Relaxed structures from a DFT study of one K atom on free-standing monolayer 1H-WSe2 with O in place of one Se of the upper face

They can include metastable forms and reference structures, such as a clean host or a free molecule. Learned potentials proposed many of the starting structures, and made any amorphous part.

A slab (KOSe53W27, net moment 1 μB), relaxed in r2SCAN+rVV10:
82
Lattice="14.8463 8.5715 0 -14.8463 8.5715 0 0 0 17" pbc="T T F"
Se -0.002 0.002 5.847
Se -4.958 2.863 6.108
Se -1.667 2.858 6.056
Se 1.664 2.86 6.059
Se 4.957 2.864 6.107
Se -9.892 5.711 6.094
Se -6.6 5.717 6.121
Se -3.305 5.712 6.113
Se -0.001 5.726 6.094
Se 3.303 5.713 6.112
Se 6.598 5.718 6.121
Se 9.888 5.71 6.094
Se -11.541 8.585 6.058
Se -8.249 8.577 6.116
Se -4.95 8.572 6.127
Se -1.654 8.57 6.12
Se 1.652 8.571 6.119
Se 4.948 8.572 6.127
Se 8.247 8.577 6.115
Se 11.538 8.585 6.056
Se -6.598 11.426 6.12
Se -3.296 11.426 6.113
Se -0.002 11.417 6.103
Se 3.294 11.426 6.114
Se 6.596 11.427 6.12
Se -1.645 14.272 6.061
Se 1.642 14.272 6.061
W -1.563 0.901 7.64
W 1.558 0.9 7.641
W -0.001 15.347 7.641
W -0.004 3.792 7.722
W -11.565 6.68 7.723
W 11.56 6.682 7.723
W -6.601 3.811 7.781
W -3.291 3.792 7.761
W 3.294 3.794 7.761
W 6.599 3.81 7.781
W -8.261 6.669 7.774
W -4.948 6.663 7.786
W -1.651 6.655 7.773
W 1.65 6.656 7.773
W 4.945 6.662 7.786
W 8.259 6.671 7.774
W -9.919 9.531 7.763
W -6.604 9.526 7.786
W -3.298 9.529 7.785
W -0.001 9.524 7.78
W 3.295 9.528 7.785
W 6.601 9.526 7.786
W 9.918 9.526 7.762
W -4.941 12.386 7.774
W -1.636 12.389 7.761
W 1.632 12.39 7.761
W 4.94 12.389 7.774
O -0.003 0.004 8.675
Se -1.607 2.77 9.375
Se 1.606 2.772 9.372
Se -4.937 2.851 9.431
Se 4.935 2.853 9.433
Se -9.934 5.735 9.42
Se -6.609 5.717 9.443
Se -3.29 5.691 9.437
Se -0.001 5.678 9.418
Se 3.289 5.691 9.438
Se 6.608 5.718 9.442
Se 9.93 5.733 9.419
Se -11.646 8.579 9.376
Se -8.274 8.575 9.436
Se -4.95 8.572 9.448
Se -1.648 8.562 9.441
Se 1.647 8.563 9.442
Se 4.947 8.572 9.448
Se 8.272 8.575 9.436
Se 11.644 8.578 9.377
Se -6.593 11.435 9.443
Se -3.284 11.449 9.437
Se -0.002 11.441 9.434
Se 3.282 11.448 9.436
Se 6.591 11.436 9.443
Se -1.598 14.364 9.37
Se 1.595 14.365 9.372
K 0.017 17.108 11.153

A slab (KOSe53W27, net moment 1 μB), relaxed in r2SCAN+rVV10:
82
Lattice="14.8463 8.5715 0 -14.8463 8.5715 0 0 0 17" pbc="T T F"
Se -0.003 17.132 5.454
Se -1.665 2.844 5.683
Se 1.66 2.844 5.683
Se 4.953 2.86 5.711
Se -6.604 5.715 5.725
Se -3.31 5.712 5.714
Se -0.003 5.722 5.713
Se 3.304 5.712 5.714
Se 6.598 5.715 5.725
Se -11.552 8.58 5.667
Se -8.255 8.573 5.717
Se -4.955 8.57 5.73
Se -1.658 8.571 5.721
Se 1.653 8.571 5.721
Se 4.949 8.57 5.73
Se 8.249 8.573 5.716
Se 11.546 8.58 5.666
Se -6.601 11.425 5.72
Se -3.3 11.426 5.712
Se -0.003 11.417 5.704
Se 3.295 11.426 5.712
Se 6.595 11.425 5.72
Se 9.888 11.431 5.712
Se -4.956 14.28 5.696
Se -1.642 14.272 5.665
Se 1.637 14.272 5.665
Se 4.95 14.28 5.696
W -0.003 3.787 7.34
W -13.305 9.441 7.263
W 13.299 9.441 7.263
W -3.283 15.245 7.329
W 3.277 15.245 7.329
W -0.003 15.347 7.26
W -3.303 3.8 7.367
W 3.299 3.8 7.367
W -8.267 6.668 7.377
W -4.95 6.66 7.391
W -1.669 6.663 7.378
W 1.664 6.662 7.378
W 4.944 6.66 7.391
W 8.261 6.668 7.377
W -9.924 9.522 7.366
W -6.61 9.524 7.387
W -3.301 9.531 7.387
W -0.003 9.524 7.381
W 3.295 9.531 7.386
W 6.604 9.524 7.387
W 9.919 9.521 7.365
W -8.248 12.377 7.383
W -4.945 12.385 7.375
W -1.639 12.39 7.36
W 1.634 12.39 7.36
W 4.939 12.386 7.375
W 8.243 12.378 7.383
O -0.003 17.126 8.3
Se -1.631 2.751 8.972
Se 1.625 2.752 8.971
Se -6.616 5.714 9.045
Se -3.299 5.692 9.047
Se -0.003 5.702 9.01
Se 3.293 5.692 9.047
Se 6.61 5.714 9.044
Se -11.647 8.568 8.984
Se -8.279 8.572 9.039
Se -4.955 8.575 9.049
Se -1.654 8.571 9.044
Se 1.648 8.571 9.044
Se 4.949 8.575 9.049
Se 8.274 8.572 9.039
Se 11.641 8.567 8.984
Se -9.909 11.417 9.035
Se -6.594 11.433 9.045
Se -0.003 11.445 9.033
Se 6.589 11.433 9.045
Se 9.904 11.417 9.034
Se -3.286 11.451 9.038
Se 3.281 11.451 9.038
Se -4.915 14.301 9.023
Se 4.909 14.301 9.024
Se -1.595 14.357 8.978
Se 1.589 14.358 8.979
K -0.001 3.758 11.545

A slab (KOSe53W27, net moment 1 μB), relaxed in r2SCAN+rVV10:
82
Lattice="14.8463 8.5715 0 -14.8463 8.5715 0 0 0 17" pbc="T T F"
Se -0.003 0.023 5.847
Se -4.959 2.885 6.108
Se -1.667 2.88 6.055
Se 1.664 2.883 6.06
Se 4.957 2.886 6.103
Se -9.893 5.734 6.094
Se -6.599 5.739 6.12
Se -3.305 5.734 6.114
Se -0.001 5.747 6.093
Se 3.303 5.735 6.112
Se 6.598 5.741 6.12
Se 9.887 5.731 6.093
Se -11.54 8.607 6.06
Se -8.249 8.599 6.114
Se -4.951 8.594 6.126
Se -1.654 8.591 6.12
Se 1.651 8.594 6.119
Se 4.947 8.594 6.126
Se 8.246 8.599 6.113
Se 11.537 8.608 6.055
Se -6.598 11.449 6.119
Se -3.297 11.448 6.111
Se -0.003 11.44 6.105
Se 3.293 11.449 6.114
Se 6.595 11.451 6.12
Se -1.645 14.294 6.059
Se 1.641 14.295 6.058
W -1.563 0.924 7.64
W 1.555 0.921 7.641
W -0.001 15.366 7.641
W -0.007 3.813 7.722
W -11.568 6.699 7.722
W 11.56 6.702 7.721
W -6.601 3.833 7.781
W -3.291 3.813 7.761
W 3.298 3.816 7.76
W 6.598 3.832 7.78
W -8.26 6.692 7.774
W -4.949 6.685 7.785
W -1.649 6.677 7.773
W 1.649 6.68 7.773
W 4.944 6.685 7.785
W 8.258 6.695 7.773
W -6.605 9.547 7.785
W -0.001 9.546 7.78
W 3.294 9.55 7.785
W 6.602 9.547 7.785
W 9.916 9.547 7.761
W -9.916 9.556 7.761
W -3.298 9.552 7.785
W -4.941 12.408 7.773
W -1.639 12.414 7.76
W 1.632 12.417 7.761
W 4.939 12.413 7.774
O -0.005 0.023 8.674
Se -1.607 2.792 9.376
Se 1.607 2.796 9.37
Se -4.938 2.872 9.43
Se 4.936 2.875 9.434
Se -6.609 5.739 9.443
Se -3.291 5.713 9.436
Se -0.001 5.699 9.418
Se 3.289 5.713 9.437
Se 6.607 5.74 9.441
Se -9.934 5.758 9.419
Se 9.928 5.755 9.417
Se -11.644 8.601 9.373
Se -8.274 8.598 9.436
Se -4.951 8.595 9.447
Se -1.648 8.584 9.441
Se 1.646 8.586 9.442
Se 4.947 8.594 9.447
Se 8.272 8.598 9.436
Se 11.643 8.6 9.375
Se -6.593 11.458 9.442
Se -3.284 11.471 9.437
Se -0.004 11.465 9.432
Se 3.282 11.471 9.435
Se 6.59 11.458 9.442
Se -1.599 14.388 9.37
Se 1.594 14.389 9.375
K 0.034 0.035 11.153

A slab (KOSe53W27, net moment 1 μB), relaxed in r2SCAN+rVV10:
82
Lattice="14.8463 8.5715 0 -14.8463 8.5715 0 0 0 17" pbc="T T F"
K 11.521 10.489 5.529
Se 0.017 17.132 7.869
Se 1.677 2.846 8.085
Se -1.642 2.856 8.107
Se -6.601 5.722 8.144
Se -3.296 5.716 8.134
Se 0.011 5.721 8.12
Se 3.309 5.709 8.139
Se 6.601 5.709 8.145
Se -11.539 8.582 8.085
Se -8.247 8.573 8.136
Se -1.646 8.569 8.145
Se 1.657 8.567 8.145
Se 8.247 8.565 8.134
Se 11.551 8.563 8.107
Se -9.884 11.428 8.13
Se -6.593 11.422 8.145
Se -3.292 11.42 8.139
Se 0.006 11.414 8.13
Se 3.297 11.424 8.136
Se 6.589 11.424 8.144
Se 9.876 11.439 8.141
Se -4.95 14.27 8.12
Se -1.628 14.265 8.085
Se 1.643 14.27 8.085
Se 4.955 14.28 8.118
Se -4.946 8.569 8.151
Se 4.951 8.568 8.151
W -13.286 9.465 9.678
W 13.319 9.452 9.68
W 3.282 15.246 9.749
W 0.005 15.342 9.678
W -3.296 3.799 9.784
W 0.025 3.788 9.753
W 3.297 3.786 9.785
W -8.259 6.671 9.797
W -4.941 6.658 9.807
W -1.641 6.652 9.797
W 1.654 6.653 9.799
W 4.952 6.659 9.809
W 8.263 6.663 9.797
W -9.914 9.521 9.784
W -6.602 9.519 9.81
W -3.292 9.522 9.809
W 0.005 9.52 9.805
W 3.3 9.527 9.81
W 6.608 9.519 9.807
W 9.907 9.524 9.784
W -8.244 12.375 9.805
W -4.937 12.381 9.799
W -1.632 12.392 9.785
W 1.642 12.394 9.784
W 4.938 12.386 9.797
W 8.238 12.385 9.803
W -3.269 15.225 9.753
O 0.013 17.134 10.702
Se -1.603 2.764 11.391
Se 1.619 2.76 11.406
Se 0.008 5.67 11.447
Se -11.642 8.577 11.401
Se 11.649 8.575 11.391
Se -4.908 14.298 11.447
Se 4.915 14.304 11.445
Se -1.582 14.358 11.406
Se 1.595 14.362 11.401
Se -6.607 5.717 11.465
Se -3.284 5.687 11.461
Se 3.295 5.686 11.462
Se 6.611 5.711 11.466
Se -8.275 8.572 11.462
Se -4.946 8.566 11.471
Se -1.642 8.559 11.466
Se 1.652 8.56 11.468
Se 4.954 8.569 11.471
Se 8.277 8.569 11.461
Se -9.908 11.414 11.457
Se -6.589 11.43 11.468
Se -3.278 11.444 11.462
Se 0.006 11.442 11.456
Se 3.284 11.449 11.462
Se 6.59 11.432 11.465
Se 9.911 11.419 11.45

A slab (KOSe53W27, net moment 1 μB), relaxed in r2SCAN+rVV10:
82
Lattice="14.8463 8.5715 0 -14.8463 8.5715 0 0 0 17" pbc="T T F"
K 11.533 6.657 5.547
Se 0.014 0.008 7.848
Se -4.957 2.869 8.115
Se -1.653 2.857 8.068
Se 1.67 2.859 8.069
Se 4.959 2.862 8.111
Se -9.89 5.715 8.103
Se -6.596 5.718 8.127
Se -3.298 5.711 8.122
Se 0.005 5.721 8.103
Se 3.302 5.714 8.119
Se 6.592 5.718 8.127
Se 9.873 5.699 8.116
Se -11.536 8.587 8.068
Se -8.246 8.573 8.12
Se -4.948 8.566 8.134
Se -1.647 8.564 8.128
Se 1.655 8.57 8.126
Se 4.946 8.573 8.134
Se 8.243 8.58 8.114
Se 11.552 8.613 8.085
Se -6.599 11.419 8.127
Se -3.294 11.418 8.113
Se 0.007 11.414 8.112
Se 3.299 11.43 8.121
Se 6.596 11.433 8.128
Se -1.612 14.266 8.085
Se 1.648 14.281 8.07
W -1.528 0.904 9.661
W 1.559 0.899 9.658
W 0.003 3.788 9.734
W -11.564 6.681 9.734
W 11.568 6.68 9.727
W 0.018 15.369 9.661
W -6.597 3.813 9.788
W -3.283 3.789 9.768
W 3.299 3.794 9.766
W 6.6 3.809 9.786
W -8.256 6.67 9.782
W -4.944 6.658 9.792
W -1.642 6.651 9.782
W 1.651 6.658 9.782
W 4.944 6.662 9.792
W 8.247 6.682 9.779
W -9.911 9.53 9.767
W -6.604 9.521 9.792
W -3.294 9.527 9.789
W 0.005 9.523 9.786
W 3.295 9.531 9.792
W 6.604 9.526 9.789
W 9.905 9.53 9.767
W -4.935 12.369 9.779
W -1.638 12.379 9.765
W 1.638 12.4 9.767
W 4.941 12.394 9.782
O 0.013 0.008 10.689
Se -4.932 2.849 11.438
Se -1.6 2.766 11.388
Se 1.617 2.768 11.382
Se 4.936 2.849 11.44
Se -9.933 5.738 11.43
Se -3.284 5.687 11.444
Se 0.005 5.673 11.43
Se 3.29 5.689 11.446
Se 6.607 5.718 11.449
Se 9.933 5.733 11.413
Se -11.641 8.586 11.383
Se -8.274 8.575 11.446
Se -1.644 8.56 11.448
Se 8.272 8.578 11.447
Se 11.651 8.585 11.372
Se -6.591 11.432 11.449
Se -3.28 11.445 11.446
Se 0.002 11.445 11.438
Se 6.593 11.438 11.448
Se 3.283 11.454 11.444
Se -1.586 14.365 11.37
Se 1.595 14.371 11.386
Se -6.604 5.716 11.452
Se -4.946 8.569 11.453
Se 1.649 8.564 11.451
Se 4.948 8.574 11.453

A slab (KOSe53W27, net moment 1 μB), relaxed in r2SCAN+rVV10:
82
Lattice="14.8463 8.5715 0 -14.8463 8.5715 0 0 0 17" pbc="T T F"
K 0.007 2.249 5.502
Se -0.003 17.121 7.895
Se -1.686 2.849 8.135
Se 1.684 2.852 8.139
Se -0.001 5.722 8.144
Se -11.543 8.579 8.115
Se 11.54 8.578 8.111
Se -4.955 14.277 8.146
Se -1.644 14.262 8.111
Se 1.64 14.263 8.111
Se 4.95 14.278 8.147
Se -6.605 5.714 8.173
Se -3.311 5.715 8.163
Se 3.31 5.716 8.16
Se 6.604 5.715 8.173
Se -8.249 8.571 8.167
Se -4.953 8.57 8.178
Se -1.656 8.566 8.17
Se 1.654 8.568 8.169
Se 4.951 8.57 8.178
Se 8.247 8.571 8.166
Se -9.88 11.432 8.156
Se -6.595 11.423 8.171
Se -3.299 11.421 8.161
Se -0.002 11.411 8.151
Se 3.297 11.422 8.162
Se 6.593 11.424 8.172
Se 9.879 11.431 8.16
W -13.297 9.448 9.707
W 13.29 9.45 9.705
W -0.001 15.334 9.701
W -3.307 3.799 9.814
W -0.005 3.79 9.778
W 3.312 3.802 9.813
W -1.654 6.65 9.821
W -8.265 6.665 9.826
W -4.951 6.66 9.836
W 1.654 6.652 9.821
W 4.947 6.66 9.836
W 8.263 6.668 9.826
W -9.918 9.527 9.812
W -6.606 9.522 9.837
W -3.298 9.526 9.835
W -0.001 9.519 9.827
W 3.296 9.525 9.835
W 6.604 9.522 9.837
W 9.919 9.52 9.812
W -8.244 12.377 9.832
W -4.94 12.382 9.825
W -1.638 12.384 9.807
W 1.634 12.386 9.808
W 4.938 12.385 9.825
W 8.241 12.378 9.833
W -3.28 15.247 9.775
W 3.273 15.245 9.776
O -0.004 17.127 10.72
Se -1.615 2.76 11.421
Se 1.615 2.763 11.416
Se -11.65 8.576 11.428
Se 11.648 8.574 11.43
Se -1.591 14.355 11.422
Se 1.587 14.356 11.425
Se -6.612 5.713 11.495
Se -3.293 5.69 11.491
Se 0 5.673 11.467
Se 3.292 5.69 11.492
Se 6.611 5.714 11.494
Se -8.278 8.572 11.489
Se -4.951 8.57 11.498
Se -1.648 8.557 11.489
Se 1.646 8.559 11.49
Se 4.948 8.57 11.498
Se 8.276 8.571 11.489
Se -9.909 11.419 11.487
Se -6.591 11.432 11.495
Se -3.282 11.446 11.488
Se -0.002 11.439 11.481
Se 3.279 11.446 11.488
Se 6.589 11.432 11.496
Se 9.907 11.417 11.484
Se -4.91 14.301 11.471
Se 4.905 14.303 11.472
